Sr2BeAs2 (Cmc21)

This crystal was derived from Sr2BeP2 (Cmc21; itself a constructed crystal) by replacing P by As.

Method
We optimised the atoms and lattice with plane-wave r2SCAN in our DFT code, keeping the symmetry. For comparison we relaxed it with PBEsol (our DFT code), the machine-learned potential PET-OMat-S and rMS-RPBEl (VASP).

Computing times, on virtual CPUs of a shared AMD EPYC server
Method | k-points | One run
r2SCAN (our DFT code) | 8×4×8 | 2.6 min on 1 CPU
PBEsol (our DFT code) | 8×4×8 | 88 s on 1 CPU
rMS-RPBEl (VASP) | 8×4×8 | not given
revTPSS (VASP) | 8×4×8 | not given
HSE06 (our DFT code) | 8×4×8 | 80 s on 12 CPUs
HSE12s (our DFT code) | 8×4×8 | 95 s on 12 CPUs
PET-OMat-S | n/a | under 1 s on 1 CPU
One run is the wall time to compute the 10-atom cell from scratch, at fixed geometry with those k-points, plus any analysis of its bands, orbitals and charges, which differs between methods.

rMS-RPBEl is a regularised meta-GGA “made simple”, meant for molecules on metals. The density of states is a broadened average over interpolated bands, and can be 20% or more from the value at the Fermi level itself.

Structure
The crystal is orthorhombic (Cmc21). Its primitive cell in extended XYZ format, in Å:
10
Lattice="4.111 0 0 0 0 7.4566 2.0555 -8.7026 0" pbc="T T T"
Be 2.056 -2.135 4.302
Be 4.111 -6.568 0.574
As 2.056 -5.997 1.559
As 4.111 -2.706 5.287
As 2.056 -1.381 2.218
As 4.111 -7.322 5.946
Sr 2.056 -8.279 3.747
Sr 4.111 -0.423 0.019
Sr 2.056 -5.003 5.997
Sr 4.111 -3.699 2.269

Stability
At 0 K, r2SCAN finds no imaginary vibration at the zone centre.

Properties
Property | Method and value
Formation energy (eV/atom) | r2SCAN gives −1.079, PBEsol gives −0.891, PET-OMat-S gives −0.877, rMS-RPBEl gives −0.912
Volume per atom (Å³) | r2SCAN gives 26.68, PBEsol gives 25.71, PET-OMat-S gives 26.97, rMS-RPBEl gives 27.56
Bulk modulus (GPa) | PBEsol gives 44, PET-OMat-S gives 40
Density of states at E_F (states/eV per atom) | r2SCAN gives 0.04, PBEsol gives 0.09, rMS-RPBEl gives 0.05
Shear modulus (GPa) | PBEsol gives 26, PET-OMat-S gives 24
Debye temperature from elasticity (K) | PBEsol gives 277, PET-OMat-S gives 268
Highest phonon at Γ (cm⁻¹) | r2SCAN gives 528, PBEsol gives 520, PET-OMat-S gives 507

It has no band gap in r2SCAN, and the states at the Fermi level are mainly As p and Sr d.